Relaxed structures: Fm-3m KCl(100) on Imma SiB3(100)

4 cells of KCl(100) on 1 of SiB3(100), with [001] along [001]; the film is strained by +0.5% and −0.7% in the plane and +0.3% along its normal. The learned potential PET-MAD placed the film on the substrate, for up to three pairs of terminations. DFT then relaxed up to 6 Å on each side of the interface, with the rest of the substrate held and the rest of the film rigid, and the same atoms of each slab alone.

The interface (144 B, 24 Cl, 24 K and 48 Si atoms), relaxed in r2SCAN+rVV10:
240
Lattice="6.1996 0 0 0 12.5422 0 0 0 56" pbc="T T F"
Si 0.878 3.12 6.882
Si 5.349 9.391 6.867
B 5.416 6.2 7.348
B 5.392 0.054 7.351
B 0.81 6.325 7.356
B 0.786 12.472 7.352
B 0.09 1.461 7.74
B 6.113 7.732 7.741
B 6.087 11.064 7.748
B 0.117 4.791 7.751
B 1.468 0.83 8.646
B 4.787 1.018 8.625
Si 3.071 1.993 8.648
B 4.809 5.244 8.627
B 4.734 7.1 8.644
B 1.415 7.292 8.627
Si 3.13 8.266 8.642
B 1.392 11.515 8.629
Si 3.091 4.279 8.671
B 1.488 5.439 8.657
Si 3.109 10.549 8.669
B 4.713 11.708 8.652
B 0.035 1.424 9.575
B 0.052 4.848 9.582
B 6.164 7.695 9.575
B 6.149 11.119 9.58
B 5.236 0.046 10.09
B 5.247 6.225 10.088
B 0.963 6.318 10.091
B 0.952 12.495 10.089
Si 0.398 3.131 10.623
Si 5.808 9.403 10.624
Si 2.701 3.131 10.918
Si 3.504 9.402 10.916
B 4.063 0.028 11.353
B 4.067 6.243 11.351
B 2.137 6.299 11.353
B 2.132 12.514 11.351
B 3.08 1.409 11.898
B 3.081 4.861 11.897
B 3.12 7.68 11.897
B 3.12 11.132 11.897
B 1.681 0.869 12.814
B 4.488 0.934 12.814
Si 6.184 1.94 12.814
Si 6.184 4.332 12.814
B 4.488 5.337 12.814
B 1.681 5.402 12.814
B 4.519 7.14 12.814
B 1.712 7.205 12.814
Si 0.016 8.211 12.814
Si 0.016 10.603 12.814
B 1.712 11.608 12.814
B 4.519 11.673 12.814
B 3.084 1.414 13.74
B 3.084 4.857 13.74
B 3.116 7.685 13.74
B 3.116 11.128 13.74
B 4.062 0.02 14.277
B 2.137 6.291 14.277
B 4.062 6.251 14.277
B 2.137 12.522 14.277
Si 2.706 3.136 14.75
Si 3.494 9.407 14.75
Si 0.394 3.136 15.054
Si 5.806 9.407 15.054
B 5.237 0.02 15.527
B 0.963 6.291 15.527
B 5.237 6.251 15.527
B 0.963 12.522 15.527
B 0.016 1.414 16.064
B 0.016 4.857 16.064
B 6.184 7.685 16.064
B 6.184 11.128 16.064
B 1.419 0.869 16.99
B 4.812 0.934 16.99
Si 3.116 1.94 16.99
Si 3.116 4.332 16.99
B 4.812 5.337 16.99
B 1.419 5.402 16.99
B 4.781 7.14 16.99
B 1.388 7.205 16.99
Si 3.084 8.211 16.99
Si 3.084 10.603 16.99
B 1.388 11.608 16.99
B 4.781 11.673 16.99
B 0.016 1.414 17.916
B 0.016 4.857 17.916
B 6.184 7.685 17.916
B 6.184 11.128 17.916
B 5.237 0.02 18.453
B 0.963 6.291 18.453
B 5.237 6.251 18.453
B 0.963 12.522 18.453
Si 0.394 3.136 18.926
Si 5.806 9.407 18.926
Si 2.706 3.136 19.23
Si 3.494 9.407 19.23
B 4.062 0.02 19.703
B 2.137 6.291 19.703
B 4.062 6.251 19.703
B 2.137 12.522 19.703
B 3.084 1.414 20.24
B 3.084 4.857 20.24
B 3.116 7.685 20.24
B 3.116 11.128 20.24
B 1.681 0.869 21.166
B 4.488 0.934 21.166
Si 6.184 1.94 21.166
Si 6.184 4.332 21.166
B 4.488 5.337 21.166
B 1.681 5.402 21.166
B 4.519 7.14 21.166
B 1.712 7.205 21.166
Si 0.016 8.211 21.166
Si 0.016 10.603 21.166
B 1.712 11.608 21.166
B 4.519 11.673 21.166
B 3.084 1.414 22.092
B 3.084 4.857 22.092
B 3.116 7.685 22.092
B 3.116 11.128 22.092
B 4.062 0.02 22.629
B 2.137 6.291 22.629
B 4.062 6.251 22.629
B 2.137 12.522 22.629
Si 2.706 3.136 23.102
Si 3.494 9.407 23.102
Si 0.394 3.136 23.406
Si 5.806 9.407 23.406
B 5.237 0.02 23.88
B 0.963 6.291 23.88
B 5.237 6.251 23.88
B 0.963 12.522 23.88
B 0.016 1.414 24.416
B 0.016 4.857 24.416
B 6.184 7.685 24.416
B 6.184 11.128 24.416
B 1.419 0.869 25.342
B 4.812 0.934 25.342
Si 3.116 1.94 25.342
Si 3.116 4.332 25.342
B 4.812 5.337 25.342
B 1.419 5.402 25.342
B 4.781 7.14 25.342
B 1.388 7.205 25.342
Si 3.084 8.211 25.342
Si 3.084 10.603 25.342
B 1.388 11.608 25.342
B 4.781 11.673 25.342
B 0.019 1.412 26.258
B 0.019 4.859 26.258
B 6.182 7.688 26.264
B 6.182 11.125 26.264
B 5.242 0.02 26.814
B 0.968 6.294 26.805
B 5.242 6.251 26.814
B 0.968 12.519 26.805
Si 0.394 3.135 27.247
Si 5.825 9.407 27.273
Si 2.709 3.136 27.587
Si 3.512 9.407 27.582
B 4.072 0.027 28.099
B 4.072 6.245 28.099
B 2.138 6.301 28.069
B 2.138 12.513 28.069
B 3.082 1.413 28.606
B 3.082 4.858 28.606
B 3.13 7.688 28.603
B 3.13 11.125 28.603
B 1.655 0.841 29.529
Si 0.009 1.996 29.468
Si 0.009 4.275 29.467
B 1.655 5.431 29.528
B 1.698 7.234 29.532
Si 0.004 8.274 29.544
Si 0.005 10.539 29.544
B 1.697 11.58 29.532
B 4.497 0.979 29.567
B 4.497 5.292 29.567
B 4.555 7.12 29.565
B 4.555 11.694 29.565
B 3.127 7.732 30.441
B 3.127 11.081 30.441
B 3.016 1.474 30.452
B 3.016 4.797 30.452
B 2.238 6.316 30.9
B 2.238 12.498 30.901
B 3.941 0.047 30.97
B 3.941 6.224 30.97
Si 2.169 3.135 31.374
Si 3.726 9.407 31.411
K 5.242 3.134 32.548
Cl 4.947 0.026 32.622
Cl 4.947 6.244 32.623
K 2.088 0.257 33.938
K 2.087 6.002 33.937
K 5.378 9.399 34.097
Cl 2.191 9.403 34.204
Cl 3.078 3.132 34.567
Cl 2.093 6.282 37.187
Cl 2.094 12.516 37.188
K 5.195 0.076 37.34
K 5.194 6.177 37.34
K 2.145 9.399 37.26
Cl 5.241 9.398 37.258
K 2.257 3.128 37.372
Cl 5.398 3.127 37.462
Cl 2.143 3.128 40.43
K 5.243 3.128 40.43
K 2.143 6.263 40.43
Cl 5.243 6.263 40.43
Cl 2.143 9.399 40.43
K 5.243 9.399 40.43
K 2.143 12.534 40.43
Cl 5.243 12.534 40.43
K 2.143 3.128 43.56
Cl 5.243 3.128 43.56
Cl 2.143 6.263 43.56
K 5.243 6.263 43.56
K 2.143 9.399 43.56
Cl 5.243 9.399 43.56
Cl 2.143 12.534 43.56
K 5.243 12.534 43.56
Cl 2.149 3.132 46.686
K 5.252 3.134 46.685
K 2.152 6.27 46.685
Cl 5.249 6.268 46.686
Cl 2.149 9.403 46.686
K 5.252 9.405 46.685
K 2.152 12.541 46.685
Cl 5.249 12.539 46.686
K 2.147 3.132 49.778
Cl 5.246 3.132 49.804
Cl 2.146 6.267 49.804
K 5.246 6.267 49.778
K 2.147 9.403 49.778
Cl 5.246 9.403 49.804
Cl 2.146 12.538 49.804
K 5.246 12.538 49.778

The strained slab of Fm-3m KCl(100) alone (24 Cl and 24 K atoms), relaxed in r2SCAN+rVV10:
48
Lattice="6.1996 0 0 0 12.5422 0 0 0 28.8" pbc="T T F"
Cl 2.158 3.12 6.593
K 5.255 3.12 6.618
K 2.154 6.261 6.625
Cl 5.251 6.257 6.591
Cl 2.15 9.391 6.594
K 5.251 9.391 6.612
K 2.156 12.522 6.624
Cl 5.252 12.525 6.591
K 2.151 3.113 9.707
Cl 5.25 3.114 9.709
Cl 2.149 6.248 9.711
K 5.25 6.249 9.706
K 2.153 9.384 9.71
Cl 5.248 9.385 9.709
Cl 2.149 12.521 9.711
K 5.25 12.52 9.706
Cl 2.148 3.109 12.835
K 5.248 3.109 12.835
K 2.148 6.244 12.835
Cl 5.248 6.244 12.835
Cl 2.148 9.38 12.835
K 5.248 9.38 12.835
K 2.148 12.516 12.835
Cl 5.248 12.516 12.835
K 2.148 3.109 15.964
Cl 5.248 3.109 15.964
Cl 2.148 6.244 15.964
K 5.248 6.244 15.964
K 2.148 9.38 15.964
Cl 5.248 9.38 15.964
Cl 2.148 12.516 15.964
K 5.248 12.516 15.964
Cl 2.154 3.114 19.09
K 5.257 3.116 19.09
Cl 5.254 6.249 19.09
K 2.157 6.251 19.09
Cl 2.154 9.385 19.09
K 5.257 9.387 19.09
K 2.157 12.522 19.09
Cl 5.254 12.52 19.09
K 2.151 3.113 22.183
Cl 5.251 3.113 22.209
Cl 2.151 6.248 22.209
K 5.251 6.249 22.183
K 2.151 9.384 22.183
Cl 5.251 9.384 22.209
Cl 2.151 12.52 22.209
K 5.251 12.52 22.183

The interface (144 B, 24 Cl, 24 K and 48 Si atoms), relaxed in r2SCAN+rVV10:
240
Lattice="6.1996 0 0 0 12.5422 0 0 0 57.6" pbc="T T F"
Si 3.209 9.412 7.261
Si 5.437 9.403 7.797
B 0.766 0.062 8.176
B 5.363 0.109 8.229
B 0.764 6.2 8.174
B 5.361 6.152 8.23
B 6.125 7.674 8.544
B 6.126 11.131 8.546
B 0.007 1.439 8.693
B 0.007 4.824 8.691
Si 3.087 8.169 9.283
Si 3.088 10.624 9.321
B 1.397 7.182 9.445
B 1.399 11.622 9.448
B 1.453 0.928 9.485
B 4.759 1.021 9.54
Si 3.089 2.025 9.518
Si 3.087 4.229 9.523
B 4.755 5.235 9.538
B 1.454 5.333 9.486
B 4.716 7.076 9.512
B 4.718 11.726 9.513
B 6.17 7.659 10.383
B 6.172 11.147 10.386
B 0.025 1.46 10.459
B 0.023 4.801 10.457
B 0.966 6.275 10.932
B 0.968 12.529 10.934
B 5.245 0.045 10.962
B 5.244 6.218 10.959
Si 5.812 9.402 11.408
Si 0.419 3.131 11.505
Si 3.485 9.407 11.665
Si 2.733 3.134 11.779
B 4.063 0.021 12.206
B 4.062 6.246 12.205
B 2.141 6.293 12.195
B 2.143 12.517 12.196
B 3.12 7.692 12.727
B 3.121 11.119 12.732
B 3.083 1.411 12.754
B 3.082 4.859 12.756
B 1.681 0.869 13.659
B 4.488 0.934 13.659
Si 6.184 1.94 13.659
Si 6.184 4.332 13.659
B 4.488 5.337 13.659
B 1.681 5.402 13.659
B 4.519 7.14 13.659
B 1.712 7.205 13.659
Si 0.016 8.211 13.659
Si 0.016 10.603 13.659
B 1.712 11.608 13.659
B 4.519 11.673 13.659
B 3.084 1.414 14.585
B 3.084 4.857 14.585
B 3.116 7.685 14.585
B 3.116 11.128 14.585
B 4.062 0.02 15.122
B 2.137 6.291 15.122
B 4.062 6.251 15.122
B 2.137 12.522 15.122
Si 2.706 3.136 15.595
Si 3.494 9.407 15.595
Si 0.394 3.136 15.899
Si 5.806 9.407 15.899
B 5.237 0.02 16.372
B 0.963 6.291 16.372
B 5.237 6.251 16.372
B 0.963 12.522 16.372
B 0.016 1.414 16.909
B 0.016 4.857 16.909
B 6.184 7.685 16.909
B 6.184 11.128 16.909
B 1.419 0.869 17.835
B 4.812 0.934 17.835
Si 3.116 1.94 17.835
Si 3.116 4.332 17.835
B 4.812 5.337 17.835
B 1.419 5.402 17.835
B 4.781 7.14 17.835
B 1.388 7.205 17.835
Si 3.084 8.211 17.835
Si 3.084 10.603 17.835
B 1.388 11.608 17.835
B 4.781 11.673 17.835
B 0.016 1.414 18.761
B 0.016 4.857 18.761
B 6.184 7.685 18.761
B 6.184 11.128 18.761
B 5.237 0.02 19.298
B 0.963 6.291 19.298
B 5.237 6.251 19.298
B 0.963 12.522 19.298
Si 0.394 3.136 19.771
Si 5.806 9.407 19.771
Si 2.706 3.136 20.076
Si 3.494 9.407 20.076
B 4.062 0.02 20.549
B 2.137 6.291 20.549
B 4.062 6.251 20.549
B 2.137 12.522 20.549
B 3.084 1.414 21.085
B 3.084 4.857 21.085
B 3.116 7.685 21.085
B 3.116 11.128 21.085
B 1.681 0.869 22.011
B 4.488 0.934 22.011
Si 6.184 1.94 22.011
Si 6.184 4.332 22.011
B 4.488 5.337 22.011
B 1.681 5.402 22.011
B 4.519 7.14 22.011
B 1.712 7.205 22.011
Si 0.016 8.211 22.011
Si 0.016 10.603 22.011
B 1.712 11.608 22.011
B 4.519 11.673 22.011
B 3.084 1.414 22.938
B 3.084 4.857 22.938
B 3.116 7.685 22.938
B 3.116 11.128 22.938
B 4.062 0.02 23.474
B 2.137 6.291 23.474
B 4.062 6.251 23.474
B 2.137 12.522 23.474
Si 2.706 3.136 23.947
Si 3.494 9.407 23.947
Si 0.394 3.136 24.252
Si 5.806 9.407 24.252
B 5.237 0.02 24.725
B 0.963 6.291 24.725
B 5.237 6.251 24.725
B 0.963 12.522 24.725
B 0.016 1.414 25.261
B 0.016 4.857 25.261
B 6.184 7.685 25.261
B 6.184 11.128 25.261
B 1.419 0.869 26.188
B 4.812 0.934 26.188
Si 3.116 1.94 26.188
Si 3.116 4.332 26.188
B 4.812 5.337 26.188
B 1.419 5.402 26.188
B 4.781 7.14 26.188
B 1.388 7.205 26.188
Si 3.084 8.211 26.188
Si 3.084 10.603 26.188
B 1.388 11.608 26.188
B 4.781 11.673 26.188
B 0.02 1.427 27.126
B 0.022 4.843 27.122
B 6.186 7.687 27.1
B 6.186 11.127 27.101
B 0.968 6.29 27.639
B 0.969 12.524 27.642
B 5.249 0.017 27.665
B 5.25 6.254 27.662
Si 5.834 9.406 28.088
Si 0.348 3.137 28.192
Si 3.532 9.404 28.375
Si 2.675 3.13 28.491
B 4.07 0 28.947
B 2.147 6.31 28.88
B 4.069 6.268 28.939
B 2.146 12.501 28.89
B 3.119 7.724 29.411
B 3.118 11.083 29.41
B 3.086 1.373 29.484
B 3.085 4.893 29.465
B 1.633 5.462 30.345
B 1.676 7.254 30.294
Si 0.006 8.286 30.341
Si 0.006 10.512 30.342
B 1.675 11.548 30.299
B 1.633 0.798 30.363
B 4.501 0.885 30.435
B 4.498 5.374 30.419
B 4.538 7.201 30.416
B 4.539 11.597 30.416
Si 6.181 4.368 30.499
Si 6.185 1.89 30.555
B 3.064 7.673 31.206
B 3.064 11.124 31.205
B 3.027 1.374 31.315
B 3.025 4.879 31.293
B 2.224 6.394 31.685
B 2.225 12.398 31.7
B 3.904 6.305 31.812
B 3.903 12.482 31.812
Si 2.356 3.13 31.993
Si 0.116 3.167 32.488
K 4.592 9.335 33.536
Cl 4.73 6.298 33.578
Cl 4.763 12.431 33.592
K 1.602 6.056 34.626
K 1.644 12.305 34.676
Cl 1.491 9.227 34.967
K 4.923 2.723 35.225
Cl 1.968 2.864 35.386
Cl 1.652 6.065 38.035
K 1.635 9.213 38
Cl 1.651 12.366 38.05
K 4.753 6.156 38.207
Cl 4.733 9.226 38.224
K 4.754 12.285 38.242
Cl 4.844 2.947 38.257
K 1.736 2.956 38.298
Cl 1.673 2.952 41.301
K 4.772 2.952 41.301
K 1.673 6.088 41.301
Cl 4.772 6.088 41.301
Cl 1.673 9.224 41.301
K 4.772 9.224 41.301
K 1.673 12.359 41.301
Cl 4.772 12.359 41.301
K 1.673 2.952 44.431
Cl 4.772 2.952 44.431
Cl 1.673 6.088 44.431
K 4.772 6.088 44.431
K 1.673 9.224 44.431
Cl 4.772 9.224 44.431
Cl 1.673 12.359 44.431
K 4.772 12.359 44.431
Cl 1.679 2.957 47.557
K 4.782 2.959 47.556
K 1.682 6.095 47.556
Cl 4.779 6.093 47.557
Cl 1.679 9.228 47.557
K 4.782 9.23 47.556
K 1.682 12.366 47.556
Cl 4.779 12.364 47.557
K 1.676 2.957 50.649
K 4.776 6.092 50.649
K 1.676 9.228 50.649
K 4.776 12.363 50.649
Cl 4.775 2.957 50.675
Cl 1.675 6.092 50.675
Cl 4.775 9.228 50.675
Cl 1.675 12.363 50.675
